Relaxed structures: Ba0.5Sr0.5TiO3/K0.5Ag0.5TaO3 on K0.5Ag0.5TaO3(001)

Each layer is strained to the substrate's lattice, and an alloy is one ordered cell. In a superlattice, the layers' middles were held while the interfaces relaxed.

Bulk Ba0.5Sr0.5TiO3, strained in its (001) plane, started from a⁻a⁻c⁻ tilts (Ba0.5Sr0.5TiO3), relaxed in r2SCAN:
{"group": "P4/mmm", "cell": {"a": 5.598, "c": 3.943}, "sites": [["Ba", "1d", 0.5, 0.5, 0.5], ["O", "2e", 0, 0.5, 0.5], ["O", "4j", 0.2461, 0.2461, 0], ["Sr", "1b", 0, 0, 0.5], ["Ti", "2f", 0, 0.5, 0]]}

A superlattice of the two layers (6 Ag, 5 Ba, 7 K, 72 O, 6 Sr, 13 Ta and 11 Ti atoms), relaxed in r2SCAN:
120
Lattice="5.598 0 0 0 5.598 0 0 0 47.5591" pbc="T T T"
O 1.383 1.406 0.04
O 4.214 1.405 0.042
O 1.383 4.193 0.04
O 4.215 4.192 0.042
O 0.001 0 1.987
Ba 2.8 0 1.994
Sr 0.002 2.799 1.995
O 2.798 2.799 1.97
Ti 0.002 0 3.921
O 1.38 1.425 3.95
O 4.218 1.426 3.949
O 1.38 4.172 3.95
O 4.218 4.172 3.949
Ti 2.801 2.799 3.97
O 0 0 5.922
Ba 2.799 0 5.92
Sr 0 2.799 5.922
O 2.8 2.799 5.916
Ti 0 0 7.887
O 1.378 1.421 7.887
O 4.22 1.421 7.887
Ti 2.799 2.799 7.887
O 1.378 4.177 7.887
O 4.22 4.177 7.887
O 0 0 9.859
Ba 2.799 0 9.859
Sr 0 2.799 9.859
O 2.799 2.799 9.859
Ti 0 0 11.831
O 1.378 1.421 11.831
O 4.22 1.421 11.83
Ti 2.799 2.799 11.831
O 1.378 4.177 11.831
O 4.22 4.177 11.83
O 0 0 13.802
Ba 2.799 0 13.802
Sr 0 2.799 13.802
O 2.799 2.799 13.802
Ti 0 0 15.771
O 1.38 1.419 15.773
O 4.222 1.423 15.773
Ti 2.799 2.799 15.772
O 1.376 4.176 15.773
O 4.218 4.18 15.774
O 0 0.001 17.746
Sr 0 2.799 17.741
O 2.799 2.799 17.746
Ba 2.799 0.001 17.771
Ti 0 0.001 19.7
O 1.365 1.435 19.707
O 4.232 1.434 19.707
Ti 2.799 2.8 19.7
O 1.366 4.165 19.707
O 4.233 4.165 19.707
Sr 0 2.8 21.544
K 2.799 0.001 21.605
O 0 0 21.708
O 2.8 2.8 21.708
O 1.38 1.42 23.649
O 4.212 1.413 23.649
O 1.386 4.186 23.649
Ta 0 0.001 23.662
Ta 2.799 2.8 23.662
O 4.218 4.18 23.65
O 0.001 0.002 25.666
K 2.799 0.001 25.661
Ag 0 2.8 25.694
O 2.798 2.799 25.666
Ta 0 0.001 27.655
O 1.403 1.397 27.658
O 4.198 1.399 27.656
Ta 2.799 2.8 27.655
O 1.401 4.2 27.656
O 4.196 4.202 27.655
K 2.799 0 29.649
Ag 0 2.799 29.645
O 2.801 2.8 29.648
O 5.597 5.597 29.648
Ta 0 0 31.639
O 1.401 1.398 31.637
O 4.197 1.398 31.639
Ta 2.799 2.799 31.639
O 1.401 4.2 31.639
O 4.197 4.2 31.642
O 0.001 0.002 33.629
K 2.799 0 33.629
Ag 0 2.799 33.629
O 2.797 2.797 33.629
Ta 0 0 35.619
O 1.401 1.398 35.622
O 4.197 1.398 35.619
Ta 2.799 2.799 35.619
O 1.401 4.2 35.619
O 4.197 4.2 35.617
K 2.799 0 37.609
Ag 0 2.799 37.609
O 2.801 2.801 37.609
O 5.597 5.596 37.609
Ta 0 0 39.611
O 1.402 1.399 39.596
O 4.196 1.399 39.598
Ta 2.8 2.799 39.584
O 1.402 4.199 39.598
O 4.196 4.199 39.6
O 0.001 0.001 41.591
K 2.799 0 41.587
Ag 0.003 2.799 41.604
O 2.798 2.798 41.582
Ta 2.799 2.799 43.544
Ta 0 0 43.604
O 1.403 1.398 43.579
O 4.196 1.398 43.578
O 1.403 4.2 43.578
O 4.196 4.199 43.577
K 2.8 0 45.579
Ag 0.008 2.799 45.626
O 2.8 2.799 45.553
O 0 5.597 45.579
Ti 0.002 0 47.491
Ta 2.802 2.799 47.495
